Relaxed structures: I4/mmm Cs2HgO2(110) on Fd-3m Si(100)

2 cells of Cs2HgO2(110) on 6 of Si(100), with [1-11] along [011]; the film is strained by +3.6% and −4.9% in the plane and −0.5% along its normal. The learned potential PET-MAD placed the film on the substrate, for up to three pairs of terminations. DFT then relaxed up to 6 Å on each side of the interface, with the rest of the substrate held and the rest of the film rigid, and the same atoms of each slab alone.

The interface (24 Cs, 12 H, 12 Hg, 24 O and 102 Si atoms), relaxed in r2SCAN+rVV10:
174
Lattice="-7.6806 0 0 -3.8403 -11.5209 0 0 0 56" pbc="T T F"
H -9.598 -9.861 7.234
H -5.758 -9.861 7.234
H -9.598 -6.021 7.234
H -5.758 -6.021 7.234
H -5.758 -2.181 7.234
H -1.918 -2.181 7.234
H -9.606 -7.83 8.384
H -5.766 -7.83 8.384
H -5.766 -3.99 8.384
H -1.926 -3.99 8.384
H -5.766 -0.15 8.384
H -1.926 -0.15 8.384
Si -9.601 -9.298 8.608
Si -5.761 -9.298 8.608
Si -5.761 -5.457 8.608
Si -1.92 -5.457 8.608
Si -5.761 -1.617 8.608
Si -1.92 -1.617 8.608
Si -7.682 -9.625 9.899
Si -3.842 -9.625 9.899
Si -7.682 -5.785 9.899
Si -3.842 -5.785 9.899
Si -7.682 -1.945 9.899
Si -3.842 -1.945 9.899
Si -7.68 -7.703 11.256
Si -3.84 -7.703 11.256
Si -7.68 -3.863 11.256
Si -3.84 -3.863 11.256
Si -7.68 -0.022 11.256
Si -3.84 -0.022 11.256
Si -9.601 -11.519 12.612
Si -5.761 -11.519 12.612
Si -9.601 -7.679 12.612
Si -5.761 -7.679 12.612
Si -5.761 -3.838 12.612
Si -1.921 -3.838 12.612
Si -9.601 -9.601 13.966
Si -5.76 -9.601 13.966
Si -5.76 -5.76 13.966
Si -1.92 -5.76 13.966
Si -5.76 -1.92 13.966
Si -1.92 -1.92 13.966
Si -7.681 -9.601 15.324
Si -3.84 -9.601 15.324
Si -7.681 -5.76 15.324
Si -3.84 -5.76 15.324
Si -7.681 -1.92 15.324
Si -3.84 -1.92 15.324
Si -7.681 -7.681 16.682
Si -3.84 -7.681 16.682
Si -7.681 -3.84 16.682
Si -3.84 -3.84 16.682
Si -3.84 0 16.682
Si 0 0 16.682
Si -9.601 -7.681 18.04
Si -5.76 -7.681 18.04
Si -5.76 -3.84 18.04
Si -1.92 -3.84 18.04
Si -5.76 0 18.04
Si -1.92 0 18.04
Si -9.601 -9.601 19.397
Si -5.76 -9.601 19.397
Si -5.76 -5.76 19.397
Si -1.92 -5.76 19.397
Si -5.76 -1.92 19.397
Si -1.92 -1.92 19.397
Si -7.681 -9.601 20.755
Si -3.84 -9.601 20.755
Si -7.681 -5.76 20.755
Si -3.84 -5.76 20.755
Si -7.681 -1.92 20.755
Si -3.84 -1.92 20.755
Si -7.681 -7.681 22.113
Si -3.84 -7.681 22.113
Si -7.681 -3.84 22.113
Si -3.84 -3.84 22.113
Si -3.84 0 22.113
Si 0 0 22.113
Si -9.601 -7.681 23.471
Si -5.76 -7.681 23.471
Si -5.76 -3.84 23.471
Si -1.92 -3.84 23.471
Si -5.76 0 23.471
Si -1.92 0 23.471
Si -9.601 -9.601 24.828
Si -5.76 -9.601 24.828
Si -5.76 -5.76 24.828
Si -1.92 -5.76 24.828
Si -5.76 -1.92 24.828
Si -1.92 -1.92 24.828
Si -3.839 -5.758 26.133
Si -3.847 -9.709 26.172
Si -7.68 -9.558 26.209
Si -7.675 -5.758 26.248
Si -7.682 -1.97 26.211
Si -3.842 -1.824 26.182
Si -3.878 -7.73 27.395
Si -3.763 -3.803 27.423
Si -7.658 -11.426 27.614
Si -7.69 -7.672 27.642
Si -7.668 -0.098 27.612
Si -7.7 -3.852 27.656
Si -9.744 -7.689 28.832
Si -5.65 -3.742 28.846
Si -5.694 -7.769 28.944
Si -9.58 -11.511 29.017
Si -2.005 -3.839 28.985
Si -1.895 -0.001 29.007
Si -4.76 -5.744 29.599
Si -10.302 -9.553 30.155
Si -2.545 -5.816 30.19
Si -4.944 -1.919 30.162
Si -5.065 -9.632 30.333
Si -2.488 -1.919 30.325
O -5.526 -9.653 31.866
O -2.03 -1.897 31.862
Hg -9.39 -8.496 32.133
Hg -5.643 -2.971 32.209
Cs -7.69 -0.294 33.018
Cs -7.522 -11.23 33.083
Cs -5.69 -6.912 33.215
Cs -9.163 -4.612 33.376
O -8.526 -7.497 33.604
O -6.214 -4.077 33.731
O -7.591 -0.723 36.219
O -7.718 -10.949 36.261
Cs -8.318 -7.726 36.328
Hg -5.734 -0.077 36.28
Cs -5.129 -9.614 36.425
O -5.524 -6.724 36.403
Hg -3.774 -5.833 36.409
O -2.018 -4.95 36.426
Cs -6.896 -3.923 36.386
Cs -2.491 -2.06 36.399
Cs -7.298 -10.719 39.425
O -4.707 -9.24 39.423
Hg -10.501 -8.707 39.426
O -8.611 -8.197 39.425
Cs -6.023 -6.712 39.425
Cs -9.218 -4.958 39.425
O -6.627 -3.479 39.423
Hg -4.741 -2.947 39.426
O -2.85 -2.436 39.425
Cs -7.943 -0.952 39.425
O -7.651 -11.077 42.492
Cs -5.063 -9.593 42.493
Cs -8.258 -7.838 42.492
O -5.667 -6.36 42.49
Hg -3.781 -5.827 42.493
O -1.89 -5.316 42.492
Cs -6.983 -3.832 42.493
Cs -2.498 -2.078 42.492
O -7.587 -0.599 42.49
Hg -5.701 -0.067 42.493
Cs -7.32 -10.655 45.556
Cs -6.009 -6.765 45.556
Cs -9.24 -4.895 45.556
Cs -7.929 -1.004 45.556
O -4.633 -9.495 45.663
Hg -10.508 -8.708 45.657
O -8.704 -7.925 45.658
O -6.553 -3.735 45.663
Hg -4.748 -2.948 45.657
O -2.943 -2.164 45.658
O -7.76 -10.78 48.561
O -5.577 -6.653 48.569
Hg -3.789 -5.832 48.585
O -1.999 -5.019 48.561
O -7.497 -0.893 48.569
Hg -5.71 -0.072 48.585
Cs -5.073 -9.7 48.715
Cs -8.26 -7.724 48.711
Cs -6.993 -3.939 48.715
Cs -2.499 -1.964 48.711

The strained slab of I4/mmm Cs2HgO2(110) alone (24 Cs, 12 Hg and 24 O atoms), relaxed in r2SCAN+rVV10:
60
Lattice="-7.6806 0 0 -3.8403 -11.5209 0 0 0 28.8" pbc="T T F"
Cs -7.308 -10.607 6.649
Cs -6.041 -6.828 6.645
Cs -9.228 -4.846 6.649
Cs -7.961 -1.067 6.645
O -4.623 -9.546 6.785
Hg -10.517 -8.718 6.771
O -8.729 -7.898 6.795
O -6.543 -3.785 6.785
Hg -4.757 -2.957 6.771
O -2.969 -2.137 6.795
O -7.749 -10.813 9.708
O -5.6 -6.621 9.703
Hg -3.794 -5.834 9.708
O -1.988 -5.053 9.708
O -7.52 -0.861 9.703
Hg -5.714 -0.074 9.708
Cs -5.056 -9.659 9.8
Cs -8.286 -7.774 9.802
Cs -6.976 -3.899 9.8
Cs -2.525 -2.014 9.802
Cs -7.304 -10.726 12.864
O -4.712 -9.248 12.863
Hg -10.507 -8.715 12.866
O -8.616 -8.204 12.865
Cs -6.029 -6.72 12.865
Cs -9.224 -4.966 12.864
O -6.632 -3.487 12.863
Hg -4.746 -2.955 12.866
O -2.856 -2.444 12.865
Cs -7.949 -0.959 12.865
O -7.656 -11.084 15.932
Cs -5.069 -9.6 15.932
Cs -8.264 -7.846 15.932
O -5.672 -6.367 15.93
Hg -3.786 -5.835 15.933
O -1.896 -5.324 15.932
Cs -6.989 -3.84 15.932
Cs -2.503 -2.085 15.932
O -7.592 -0.607 15.93
Hg -5.707 -0.074 15.933
Cs -7.325 -10.663 18.996
Cs -6.015 -6.772 18.996
Cs -9.246 -4.902 18.996
Cs -7.935 -1.012 18.996
O -4.639 -9.503 19.102
Hg -10.514 -8.716 19.097
O -8.709 -7.933 19.098
O -6.559 -3.743 19.102
Hg -4.753 -2.955 19.097
O -2.949 -2.172 19.098
O -7.765 -10.787 22
O -5.583 -6.661 22.009
Hg -3.795 -5.84 22.025
O -2.005 -5.027 22
O -7.503 -0.9 22.009
Hg -5.715 -0.079 22.025
Cs -5.079 -9.707 22.155
Cs -8.265 -7.732 22.15
Cs -6.999 -3.947 22.155
Cs -2.505 -1.972 22.15
